Relaxed structures from a DFT study of the aqueous equilibrium [Zr(OH)4(H2O)2] + H2NSO3⁻ + H⁺ ⇌ [Zr(H2NSO3)(OH)3(H2O)3]; ligand, in any protonation state: sulfamate

They can include metastable forms and fragments. Learned potentials proposed many of the starting structures.

A dissolved species (9 H, 1 N, 8 O, 1 S and 1 Zr atoms, singlet), relaxed in B3LYP-D4 in a continuum of water:
20
pbc="F F F"
Zr 0.718 -0.735 1.098
O -1.153 -0.812 -0.133
S -1.967 0.037 -1.049
N -0.95 0.231 -2.357
O -3.182 -0.641 -1.439
O -2.14 1.381 -0.516
H -1.284 0.987 -2.963
H 0.683 0.469 -1.525
O -0.272 1.332 1.507
O 1.377 0.406 -0.817
O 1.381 -2.412 0.262
O 2.367 0.045 1.9
O -0.152 -1.488 2.708
H -0.72 -1.157 3.416
H 3.069 0.549 1.466
H -0.976 1.608 0.878
H 1.728 1.303 -0.695
H 2.029 -2.559 -0.441
H 0.327 2.09 1.603
H -0.884 -0.636 -2.901

A dissolved species (11 H, 1 N, 9 O, 1 S and 1 Zr atoms, singlet), relaxed in B3LYP-D4 in a continuum of water:
23
pbc="F F F"
Zr -0.792 0.714 0.397
O -0.226 -1.23 -0.692
S 0.691 -1.651 -1.781
N 2.191 -1.549 -1.043
O 0.755 -0.682 -2.862
O 0.423 -3.016 -2.184
H 2.941 -1.609 -1.738
H 2.311 -2.299 -0.354
O -2.542 2.314 0.347
O 1.543 0.729 0.377
O -0.406 2.115 1.818
O -2.522 -0.323 0.65
O -0.641 1.488 -1.459
O -0.107 -0.757 2.093
H 1.921 1.557 0.039
H 0.821 -0.672 2.366
H -2.503 -1.289 0.593
H -0.138 1.004 -2.136
H 0.443 2.094 2.282
H -2.495 2.885 1.132
H -0.236 -1.7 1.9
H 1.98 -0.01 -0.127
H -3.413 1.886 0.382

A dissolved species (9 H, 1 N, 8 O, 1 S and 1 Zr atoms, singlet), relaxed in B3LYP-D4 in a continuum of water:
20
pbc="F F F"
Zr 0.621 0.746 1.12
O -3.008 -1.526 -0.712
S -1.6 -1.518 -0.375
N -0.673 -1.607 -1.767
O -1.203 -0.196 0.184
O -1.142 -2.622 0.447
H -1.073 -1.019 -2.507
H 0.875 -0.755 -1.312
O 0.09 2.32 -0.5
O -0.481 1.84 2.363
O 2.407 1.522 1.472
O 0.814 -1.015 2.04
O 1.516 -0.2 -0.791
H -0.619 -2.574 -2.101
H -0.698 2.865 -0.34
H 0.035 2.03 -1.426
H -1.419 1.793 2.594
H 3.314 1.335 1.197
H 0.264 -1.789 1.838
H 1.98 0.371 -1.424

A dissolved species (9 H, 1 N, 8 O, 1 S and 1 Zr atoms, singlet), relaxed in B3LYP-D4 in a continuum of water:
20
pbc="F F F"
Zr -1.231 -0.376 -0.679
O 0.469 -1.046 0.617
S 1.072 -0.668 1.928
N 1.762 0.817 1.583
O 0.066 -0.386 2.933
O 2.095 -1.619 2.306
H 2.634 0.7 1.056
H 1.958 1.331 2.447
O -1.806 -2.209 -1.204
O -0.142 1.635 -0.272
O -2.246 -0.124 1.014
O -2.276 0.692 -1.998
O 0.535 -0.584 -2.166
H -1.563 -2.742 -1.974
H 1.436 -0.612 -1.802
H -2.289 1.65 -2.127
H 0.601 1.559 0.386
H -1.853 -0.171 1.901
H 0.564 0.037 -2.912
H 0.214 2.115 -1.036

A dissolved species with 12 outer waters (33 H, 1 N, 20 O, 1 S and 1 Zr atoms, singlet), relaxed in B3LYP-D4 in a continuum of water:
56
pbc="F F F"
Zr -0.903 -0.72 0.278
O 0.609 -0.438 1.877
S 1.054 0.617 2.835
N 1.677 1.785 1.846
O -0.058 1.238 3.522
O 2.095 0.068 3.695
H 2.599 1.531 1.481
H 1.643 2.72 2.284
O -0.971 -2.682 0.588
O -0.338 1.529 -0.016
O -2.248 -0.061 1.633
O -1.966 -0.554 -1.421
O 1.007 -0.931 -0.952
H -1.023 -3.377 -0.112
H 1.89 -0.622 -0.589
H -2.499 0.251 -1.647
H 0.508 1.753 0.452
H -1.992 0.292 2.499
H 0.899 -0.575 -1.867
H -0.307 1.916 -0.933
O -2.51 -2.75 -2.947
H -2.215 -2.527 -3.843
H -2.349 -1.93 -2.413
O 0.789 4.378 2.849
H -0.03 4.238 2.321
H 1.183 5.186 2.488
O -3.781 2.062 0.757
H -3.294 1.256 1.061
H -3.196 2.791 1.043
O -0.512 2.507 -2.493
H 0.045 3.242 -2.79
H -0.233 1.715 -3.01
O -3.243 1.81 -1.944
H -3.447 1.99 -0.993
H -2.398 2.266 -2.124
O 1.48 -3.826 1.398
H 2.112 -3.155 1.734
H 0.631 -3.349 1.262
O 3.398 -1.943 2.24
H 4.222 -2.288 2.616
H 3.038 -1.319 2.906
O -0.935 -4.504 -1.496
H 0.014 -4.277 -1.619
H -1.435 -3.92 -2.113
O 3.337 -0.226 0.093
H 3.491 -0.886 0.812
H 4.083 -0.328 -0.517
O -0.004 -0.039 -3.31
H -0.812 -0.332 -2.825
H 0.002 -0.516 -4.153
O -1.49 3.764 1.301
H -1.57 4.46 0.63
H -1.126 2.99 0.816
O 1.758 -3.682 -1.38
H 1.536 -2.73 -1.396
H 1.782 -3.868 -0.412

A dissolved species with 12 outer waters (33 H, 1 N, 20 O, 1 S and 1 Zr atoms, singlet), relaxed in B3LYP-D4 in a continuum of water:
56
pbc="F F F"
Zr -0.342 -0.762 0.059
O 1.211 -1.038 1.652
S 1.642 -0.31 2.885
N 2.277 1.107 2.296
O 0.498 0.092 3.687
O 2.665 -1.067 3.577
H 3.256 0.991 2.021
H 2.17 1.884 2.98
O -0.848 -2.706 -0.152
O 0.607 1.341 0.117
O -1.515 -0.29 1.635
O -1.429 -0.003 -1.432
O 1.496 -1.167 -1.136
H -0.766 -3.142 -1.037
H 2.009 -2.015 -1.017
H -1.55 0.938 -1.686
H 1.32 1.428 0.807
H -1.141 -0.179 2.527
H 1.563 -0.861 -2.088
H 0.939 1.703 -0.747
O -3.422 1.588 1.412
H -2.781 0.83 1.486
H -4.002 1.357 0.671
O 1.514 -0.188 -3.602
H 0.623 -0.519 -3.854
H 1.367 0.737 -3.299
O -1.385 3.239 0.618
H -2.173 2.714 0.908
H -0.672 2.567 0.531
O -1.584 2.72 -2.088
H -1.642 3.095 -1.176
H -2.253 3.175 -2.621
O -1.027 -1.29 -3.761
H -1.741 -1.13 -4.396
H -1.28 -0.808 -2.926
O -0.594 -3.777 -2.673
H -0.74 -2.932 -3.163
H 0.342 -3.988 -2.81
O -0.516 4.453 2.933
H -0.419 5.4 2.752
H -0.833 4.059 2.082
O 2.809 -3.423 -0.616
H 2.175 -3.866 0.006
H 2.905 -4.034 -1.362
O 1.079 2.269 -2.368
H 1.62 3.056 -2.534
H 0.138 2.564 -2.433
O 0.918 -4.352 1.125
H 0.619 -5.261 0.979
H 0.211 -3.779 0.732
O -3.067 -3.623 1.16
H -3.097 -4.573 0.976
H -2.266 -3.301 0.675
O 1.737 3.324 4.04
H 2.429 4.002 4.022
H 0.949 3.753 3.623

A dissolved species with 12 outer waters (35 H, 1 N, 21 O, 1 S and 1 Zr atoms, singlet), relaxed in B3LYP-D4 in a continuum of water:
59
pbc="F F F"
Zr 0.189 0.15 -0.821
O 0.615 -1.367 -2.433
S 1.295 -1.544 -3.735
N 2.9 -1.601 -3.297
O 1.194 -0.383 -4.599
O 0.869 -2.803 -4.33
H 3.511 -1.506 -4.114
H 3.123 -2.468 -2.799
O -1.451 1.621 -0.252
O 2.511 0.257 -1.18
O 0.917 1.131 0.875
O -1.519 -0.98 -0.792
O 0.164 1.413 -2.427
O 0.938 -1.618 0.374
H 2.852 1.195 -1.268
H 1.884 -1.637 0.652
H -1.505 -1.814 -1.293
H 0.614 1.169 -3.252
H 1.838 0.942 1.104
H -1.141 2.435 0.207
H 0.647 -2.552 0.156
H 2.847 -0.259 -1.951
H -2.313 1.347 0.18
O -1.783 -4.017 1.961
H -1.353 -4.203 2.81
H -1.984 -3.046 1.979
O 0.87 3.909 -1.612
H 0.48 3.993 -0.722
H 0.542 3.032 -1.943
O -0.077 3.598 1.13
H 0.452 2.758 1.146
H -0.557 3.593 1.986
O 3.341 2.775 -1.361
H 2.49 3.286 -1.399
H 3.774 3.059 -0.541
O -2.324 -1.346 1.752
H -2.014 -1.26 0.807
H -1.69 -0.792 2.262
O -0.571 0.452 3.013
H 0.013 0.061 3.681
H 0.022 0.673 2.239
O -1.356 -3.55 -2.464
H -1.956 -4.23 -2.807
H -0.695 -3.407 -3.167
O 0.048 -4.055 -0.113
H -0.474 -3.959 -0.942
H -0.621 -4.116 0.612
O -3.746 0.933 0.904
H -3.446 0.108 1.344
H -3.919 1.578 1.633
O -1.458 2.989 3.507
H -1.128 2.056 3.447
H -1.178 3.316 4.375
O -4.113 2.833 2.866
H -3.183 2.925 3.188
H -4.617 2.518 3.632
O 3.571 -1.175 0.953
H 4.224 -1.831 0.666
H 3.436 -0.588 0.176

A dissolved species with 12 outer waters (35 H, 1 N, 21 O, 1 S and 1 Zr atoms, singlet), relaxed in B3LYP-D4 in a continuum of water:
59
pbc="F F F"
Zr -0.401 0.662 0.46
O -0.128 -1.274 -0.72
S 0.57 -1.708 -1.959
N 2.151 -1.78 -1.496
O 0.518 -0.698 -3.006
O 0.085 -3.018 -2.376
H 2.763 -1.897 -2.322
H 2.299 -2.549 -0.815
O -1.939 2.279 0.84
O 1.857 0.602 -0.071
O 0.46 2.069 1.731
O -2.143 -0.366 0.825
O -0.568 1.415 -1.449
O 0.476 -0.759 2.003
H 2.231 1.415 -0.511
H 0.192 -0.558 2.939
H -2.819 0.041 1.386
H -0.111 0.902 -2.142
H 1.396 1.914 1.925
H -1.61 3.205 0.856
H 0.326 -1.735 1.889
H 2.179 -0.183 -0.582
H -2.821 2.268 0.368
O 0.007 -3.409 1.755
H -0.108 -3.847 2.612
H -0.9 -3.377 1.343
O -0.327 4.516 0.997
H 0.144 3.732 1.382
H -0.348 5.195 1.687
O 2.809 2.81 -1.262
H 3.349 3.35 -0.665
H 1.981 3.336 -1.416
O -0.797 2.428 4.092
H -1.727 2.621 3.902
H -0.364 2.352 3.2
O 0.373 3.967 -1.666
H 0.144 4.356 -0.797
H -0.029 3.061 -1.625
O -2.397 -3.014 0.608
H -3.147 -3.29 1.156
H -2.362 -2.017 0.687
O -0.311 -0.222 4.518
H -0.575 0.732 4.459
H -1.131 -0.701 4.714
O -4.251 2.287 -0.468
H -3.867 2.122 -1.37
H -4.791 1.506 -0.271
O 2.314 -4.071 0.347
H 1.487 -3.895 0.85
H 2.04 -4.681 -0.372
O -2.884 1.853 -2.752
H -2.759 2.658 -3.276
H -2.019 1.712 -2.279
O 1.424 -5.444 -1.936
H 0.896 -4.648 -2.159
H 0.77 -6.144 -1.789
O 3.743 -2.086 -3.935
H 4.462 -2.733 -3.857
H 4.19 -1.262 -4.186

A dissolved species (9 H, 1 N, 8 O, 1 S and 1 Zr atoms, singlet), relaxed in B3LYP-D4 in a continuum of water:
20
pbc="F F F"
Zr 0.733 -1.313 -0.033
O 1.043 0.881 0.352
S 0.361 2.192 0.169
N -0.932 2.075 1.219
O -0.247 2.297 -1.15
O 1.227 3.286 0.546
H -1.637 2.788 1.006
H -0.625 2.184 2.191
O -1.31 -0.668 0.867
O -0.19 -2.965 -0.649
O 1.32 -1.849 1.781
O 2.476 -1.403 -0.982
O -0.234 -0.344 -1.912
H -2.109 -0.946 0.392
H 0.883 -1.913 2.641
H 2.724 -1.369 -1.915
H -1.077 -0.72 -2.212
H -0.637 -3.147 -1.487
H -0.361 0.632 -1.875
H -1.409 0.303 1.05

A dissolved species (11 H, 1 N, 9 O, 1 S and 1 Zr atoms, singlet), relaxed in B3LYP-D4 in a continuum of water:
23
pbc="F F F"
Zr 0.76 -0.073 -0.836
O -1.301 0.707 -0.104
S -2.054 0.925 1.153
N -2.246 -0.628 1.743
O -3.343 1.533 0.901
O -1.242 1.597 2.162
H -2.916 -1.153 1.172
H -2.576 -0.607 2.713
O 0.333 -1.39 1.039
O -0.433 -1.466 -1.701
O 1.214 1.391 0.942
O 1.769 -0.718 -2.868
O 0.707 1.647 -1.898
O 2.674 -0.507 -0.327
H -0.578 -1.299 1.427
H 2.481 -0.131 -3.17
H -1.261 -1.705 -1.259
H 3.163 -1.195 -0.799
H 0.461 1.584 1.546
H 0.347 2.455 -1.506
H 1.146 -0.782 -3.611
H 1.94 1.078 1.505
H 0.954 -1.262 1.774

A dissolved species (7 H, 1 N, 7 O, 1 S and 1 Zr atoms, singlet), relaxed in B3LYP-D4 in a continuum of water:
17
pbc="F F F"
Zr 0.599 0.901 0.06
O 0.34 -0.838 1.47
S -1.026 -1.437 1.282
N -1.531 -0.483 -0.029
O -0.954 -2.81 0.846
O -1.902 -1.144 2.389
H -1.638 -1.042 -0.881
H -2.412 -0.001 0.174
O 2.482 1.331 0.493
O 0.179 1.68 -1.699
O -0.375 2.109 1.29
O 1.177 -0.964 -1.206
H 3.304 1.234 -0.008
H -0.231 1.415 -2.533
H -1.254 2.512 1.289
H 1.49 -0.815 -2.113
H 1.752 -1.648 -0.824

A dissolved species (9 H, 1 N, 8 O, 1 S and 1 Zr atoms, singlet), relaxed in B3LYP-D4 in a continuum of water:
20
pbc="F F F"
Zr -1.357 0.502 0.391
O 1.603 -3.074 0.772
S 1.297 -1.81 0.143
N 2.437 -0.659 0.542
O 1.278 -1.82 -1.313
O 0.044 -1.227 0.7
H 3.297 -0.799 0.002
H 2.657 -0.693 1.543
O -1.381 0.982 2.315
O -2.1 2.147 -0.444
O -0.799 -0.083 -1.786
O -2.907 -0.741 0.344
O 0.727 1.524 0.23
H -0.04 -0.702 -1.886
H -0.807 1.533 2.863
H -2.238 2.374 -1.374
H -0.65 0.642 -2.414
H -3.447 -1.096 -0.374
H 1.506 0.912 0.291
H 0.878 2.09 -0.544

A dissolved species with 12 outer waters (33 H, 1 N, 20 O, 1 S and 1 Zr atoms, singlet), relaxed in B3LYP-D4 in a continuum of water:
56
pbc="F F F"
Zr 1.15 0.454 0.472
O 1.368 2.653 0.689
S 0.703 3.92 0.246
N -0.775 3.878 0.986
O 0.412 3.869 -1.182
O 1.463 5.064 0.697
H -1.517 4.279 0.375
H -0.756 4.329 1.904
O -0.868 1.109 1.346
O 0.343 -1.331 -0.06
O 1.722 -0.086 2.309
O 2.904 0.397 -0.442
O 0.122 1.16 -1.497
H -1.716 0.622 1.182
H 1.105 -0.483 2.97
H 3.195 -0.246 -1.128
H -0.841 0.895 -1.557
H -0.128 -1.52 -0.901
H 0.158 2.133 -1.634
H -1.051 2.08 1.274
O -2.384 0.261 -1.726
H -2.06 -0.584 -2.112
H -2.711 0.027 -0.827
O 3.396 -2.286 2.186
H 2.875 -1.446 2.218
H 3.113 -2.696 1.34
O -1.376 -2.356 1.729
H -0.693 -2.061 1.064
H -1.499 -3.306 1.584
O 2.352 -3.153 -0.282
H 1.989 -4.046 -0.377
H 1.569 -2.552 -0.177
O -2.861 2.783 -2.742
H -2.754 1.859 -2.418
H -3.685 2.778 -3.252
O -3.038 -0.412 0.868
H -2.61 -1.235 1.219
H -3.856 -0.284 1.37
O -0.924 -1.92 -2.502
H -0.207 -1.547 -3.068
H -1.078 -2.826 -2.809
O 2.049 -3.417 4.283
H 2.574 -3.099 3.503
H 1.761 -4.311 4.046
O 3.41 -1.585 -2.361
H 2.627 -1.265 -2.861
H 3.057 -2.257 -1.737
O -2.804 4.758 -0.833
H -2.867 4.032 -1.501
H -3.685 4.811 -0.434
O 0.032 -1.506 4
H 0.69 -2.221 4.167
H -0.525 -1.856 3.268
O 1.131 -0.46 -3.543
H 0.861 0.244 -2.91
H 1.136 -0.044 -4.419

A dissolved species with 12 outer waters (33 H, 1 N, 20 O, 1 S and 1 Zr atoms, singlet), relaxed in B3LYP-D4 in a continuum of water:
56
pbc="F F F"
Zr -0.403 -0.73 -1.048
O 0.741 1.187 -0.907
S 0.443 2.639 -0.743
N -0.356 2.68 0.698
O -0.504 3.1 -1.746
O 1.674 3.41 -0.68
H -0.655 3.645 0.93
H 0.23 2.271 1.44
O -2.006 0.57 -0.064
O -1.627 -2.257 -1.43
O 0.177 -1.138 0.831
O 1.219 -1.398 -2.082
O -1.247 0.46 -2.797
H -2.632 0.138 0.592
H 0.583 -0.4 1.356
H 1.129 -2.084 -2.76
H -2.241 0.341 -2.898
H -1.633 -2.833 -2.209
H -1.098 1.425 -2.73
H -1.634 1.378 0.371
O 3.779 0.317 1.024
H 3.927 0.968 0.296
H 3.64 -0.536 0.547
O 1.042 -1.387 4.139
H 1.473 -2 3.508
H 0.095 -1.492 3.92
O -3.873 0.134 -2.931
H -4.199 -0.202 -3.78
H -4.119 -0.553 -2.267
O 3.144 0.288 -3.093
H 3.82 -0.303 -3.457
H 2.453 -0.314 -2.72
O -4.25 -1.788 -0.948
H -4.796 -2.564 -1.149
H -3.31 -2.072 -1.095
O 3.341 -2.075 -0.351
H 2.599 -1.864 -0.962
H 2.916 -2.549 0.395
O -3.689 -0.686 1.545
H -4.023 -1.232 0.8
H -3.038 -1.246 2.029
O 4.085 2.013 -1.147
H 3.796 1.388 -1.855
H 3.303 2.581 -1.006
O 1.409 0.793 2.316
H 2.297 0.658 1.893
H 1.39 0.188 3.088
O -1.542 -1.928 2.783
H -0.944 -1.701 2.023
H -1.562 -2.896 2.808
O 1.857 -2.979 1.869
H 1.166 -2.407 1.442
H 1.482 -3.872 1.881
O -1.152 5.441 1.123
H -0.612 5.912 1.777
H -2.064 5.562 1.432
